Relaxed structures from a DFT study of XeF2 adsorbed on TiN(111), with a full layer of O in the places of the next N

They can include metastable forms and reference structures, such as a clean host or a free molecule. Learned potentials proposed many of the starting structures, and made any amorphous part.

A slab (F2N36O24Ti48Xe), relaxed in vdW-DF2 with the first 48 atoms held:
111
Lattice="10.6041 0 0 -5.3021 9.1834 0 0 0 30.744" pbc="T T F"
O 1.768 0 5.124
O 7.069 0 5.124
O -0.883 1.531 5.124
O 4.418 1.531 5.124
O 1.768 3.061 5.124
O 7.069 3.061 5.124
O -0.883 4.592 5.124
O 4.418 4.592 5.124
O -3.535 6.122 5.124
O 1.768 6.122 5.124
O -0.883 7.653 5.124
O 4.418 7.653 5.124
Ti 3.534 0 6.098
Ti 8.837 0 6.098
Ti 0.883 1.531 6.098
Ti 6.186 1.531 6.098
Ti -1.768 3.061 6.098
Ti 3.534 3.061 6.098
Ti 0.883 4.592 6.098
Ti 6.186 4.592 6.098
Ti -1.768 6.122 6.098
Ti 3.534 6.122 6.098
Ti -4.418 7.653 6.098
Ti 0.883 7.653 6.098
N 0 0 7.348
N 5.302 0 7.348
N 2.651 1.531 7.348
N 7.953 1.531 7.348
N 0 3.061 7.348
N 5.302 3.061 7.348
N -2.651 4.592 7.348
N 2.651 4.592 7.348
N 0 6.122 7.348
N 5.302 6.122 7.348
N -2.651 7.653 7.348
N 2.651 7.653 7.348
Ti 1.768 0 8.597
Ti 7.069 0 8.597
Ti -0.883 1.531 8.597
Ti 4.418 1.531 8.597
Ti 1.768 3.061 8.597
Ti 7.069 3.061 8.597
Ti -0.883 4.592 8.597
Ti 4.418 4.592 8.597
Ti -3.535 6.122 8.597
Ti 1.768 6.122 8.597
Ti -0.883 7.653 8.597
Ti 4.418 7.653 8.597
N 3.54 0.021 9.843
N 0.885 1.532 9.849
N 6.169 1.537 9.844
N -1.765 3.065 9.849
N 0.866 4.586 9.844
N 6.187 4.593 9.849
N -1.764 6.105 9.844
N 3.55 6.137 9.843
N 3.549 9.173 9.843
N 3.535 3.06 9.85
N 0.885 7.655 9.855
N 6.184 7.653 9.85
Ti 7.94 1.508 10.992
Ti 2.638 4.622 10.992
Ti -2.618 7.657 10.993
Ti 5.291 0.024 11.105
Ti -0.01 6.106 11.104
Ti 2.676 7.655 11.104
Ti 0.028 0.032 11.157
Ti 2.616 1.542 11.153
Ti 0.016 3.027 11.156
Ti 5.316 3.101 11.158
Ti 7.916 4.588 11.155
Ti 5.33 6.097 11.153
N 7.069 0.001 12.342
N 9.641 1.524 12.291
N 7.103 2.989 12.292
N 1.799 3.137 12.291
N 4.338 4.603 12.289
N 1.768 6.122 12.341
N -3.485 6.188 12.29
N -0.885 7.654 12.342
N -3.485 9.12 12.289
N 4.416 1.541 12.36
N -0.887 4.586 12.36
N 4.428 7.656 12.359
Ti 8.816 3.027 13.512
Ti 3.511 3.103 13.511
Ti -4.372 7.654 13.511
Ti 3.467 0.016 13.585
Ti 8.883 0.061 13.585
Ti 6.214 1.602 13.588
Ti 0.913 4.535 13.587
Ti -1.833 6.119 13.586
Ti 3.581 6.072 13.583
Ti 0.887 7.66 13.832
O 0.007 6.136 14.533
O 2.638 7.653 14.531
O 0.006 9.173 14.536
O 7.955 1.533 14.563
O 2.654 4.593 14.562
O -2.654 7.655 14.562
O 0.01 0.025 14.67
O 2.628 1.53 14.675
O 0.016 3.046 14.675
O 5.318 3.082 14.674
O 7.931 4.598 14.675
O 5.312 6.102 14.671
Ti 0.884 1.534 15.351
Ti 6.188 4.595 15.351
F 0.879 1.527 17.146
F 6.184 4.6 17.146
Xe 3.916 7.655 17.974

A slab (N36O24Ti48), relaxed in vdW-DF2 with the first 48 atoms held:
108
Lattice="10.6041 0 0 -5.3021 9.1834 0 0 0 30.744" pbc="T T F"
O 1.768 0 5.124
O 7.069 0 5.124
O -0.883 1.531 5.124
O 4.418 1.531 5.124
O 1.768 3.061 5.124
O 7.069 3.061 5.124
O -0.883 4.592 5.124
O 4.418 4.592 5.124
O -3.535 6.122 5.124
O 1.768 6.122 5.124
O -0.883 7.653 5.124
O 4.418 7.653 5.124
Ti 3.534 0 6.098
Ti 8.837 0 6.098
Ti 0.883 1.531 6.098
Ti 6.186 1.531 6.098
Ti -1.768 3.061 6.098
Ti 3.534 3.061 6.098
Ti 0.883 4.592 6.098
Ti 6.186 4.592 6.098
Ti -1.768 6.122 6.098
Ti 3.534 6.122 6.098
Ti -4.418 7.653 6.098
Ti 0.883 7.653 6.098
N 0 0 7.348
N 5.302 0 7.348
N 2.651 1.531 7.348
N 7.953 1.531 7.348
N 0 3.061 7.348
N 5.302 3.061 7.348
N -2.651 4.592 7.348
N 2.651 4.592 7.348
N 0 6.122 7.348
N 5.302 6.122 7.348
N -2.651 7.653 7.348
N 2.651 7.653 7.348
Ti 1.768 0 8.597
Ti 7.069 0 8.597
Ti -0.883 1.531 8.597
Ti 4.418 1.531 8.597
Ti 1.768 3.061 8.597
Ti 7.069 3.061 8.597
Ti -0.883 4.592 8.597
Ti 4.418 4.592 8.597
Ti -3.535 6.122 8.597
Ti 1.768 6.122 8.597
Ti -0.883 7.653 8.597
Ti 4.418 7.653 8.597
N 0.894 1.532 9.819
N 6.196 1.532 9.819
N 0.883 4.595 9.847
N 6.185 4.595 9.847
N -1.779 6.123 9.83
N 3.523 6.123 9.83
N -4.418 7.652 9.847
N 0.884 7.652 9.847
N -1.767 3.064 9.852
N 3.535 3.064 9.852
N -1.767 9.181 9.852
N 3.535 9.181 9.852
Ti 0.048 0.035 11.072
Ti 5.349 0.035 11.072
Ti 2.635 1.53 11.085
Ti 7.937 1.53 11.085
Ti 0.045 3.03 11.068
Ti 5.347 3.03 11.068
Ti -0.095 6.122 11.125
Ti 5.208 6.122 11.125
Ti 2.663 7.588 11.15
Ti -2.637 4.66 11.154
Ti 2.665 4.66 11.154
Ti -2.639 7.588 11.15
N 1.763 0.005 12.348
N 7.065 0.005 12.348
N -0.866 1.532 12.343
N 4.436 1.532 12.343
N 1.763 3.058 12.349
N 7.066 3.058 12.349
N -0.861 4.548 12.305
N 4.441 4.548 12.305
N 1.709 6.124 12.31
N 7.011 6.124 12.31
N -0.862 7.699 12.305
N 4.441 7.699 12.304
Ti -1.753 3.108 13.542
Ti 3.549 3.108 13.542
Ti 0.866 4.63 13.504
Ti 6.168 4.63 13.505
Ti 0.869 7.622 13.504
Ti 6.171 7.622 13.504
Ti -1.753 9.143 13.541
Ti 3.549 9.143 13.541
Ti 0.887 1.534 13.824
Ti 6.189 1.535 13.824
O 2.637 1.53 14.545
O 7.939 1.53 14.544
O 0 0.015 14.569
O 5.302 0.015 14.569
O -0.001 3.048 14.571
O 5.301 3.048 14.572
O 2.64 4.556 14.707
O 7.942 4.556 14.707
O 0.052 6.123 14.735
O 5.354 6.123 14.735
O -2.664 7.692 14.709
O 2.638 7.692 14.708
Ti -1.765 6.125 15.086
Ti 3.537 6.125 15.086
